Relaxed crystal structures

LiCuAu2 (P4/mmm), relaxed in r2SCAN:
{"group": "P4/mmm", "cell": {"a": 4.108, "c": 3.439}, "sites": [["Li", "1a", 0, 0, 0], ["Cu", "1c", 0.5, 0.5, 0], ["Au", "2e", 0, 0.5, 0.5]]}

LiRhTl2 (Fm-3m), relaxed in r2SCAN:
{"group": "Fm-3m", "cell": {"a": 6.656}, "sites": [["Li", "4b", 0.5, 0.5, 0.5], ["Rh", "4a", 0, 0, 0], ["Tl", "8c", 0.25, 0.25, 0.25]]}

LiRhTl2 (Fm-3m), relaxed in PBEsol:
{"group": "Fm-3m", "cell": {"a": 6.602}, "sites": [["Li", "4b", 0.5, 0.5, 0.5], ["Rh", "4a", 0, 0, 0], ["Tl", "8c", 0.25, 0.25, 0.25]]}

LiRhTl2 (Cmcm), relaxed in r2SCAN:
{"group": "Cmcm", "cell": {"a": 3.274, "b": 11.84, "c": 8.253}, "sites": [["Li", "4c", 0, 0.0615, 0.25], ["Rh", "4c", 0, 0.7547, 0.25], ["Tl", "8f", 0, 0.3722, 0.037]]}

LiRhTl2 (P4/mmm), relaxed in r2SCAN:
{"group": "P4/mmm", "cell": {"a": 3.407, "c": 6.455}, "sites": [["Rh", "1a", 0, 0, 0], ["Li", "1b", 0, 0, 0.5], ["Tl", "2h", 0.5, 0.5, 0.2429]]}
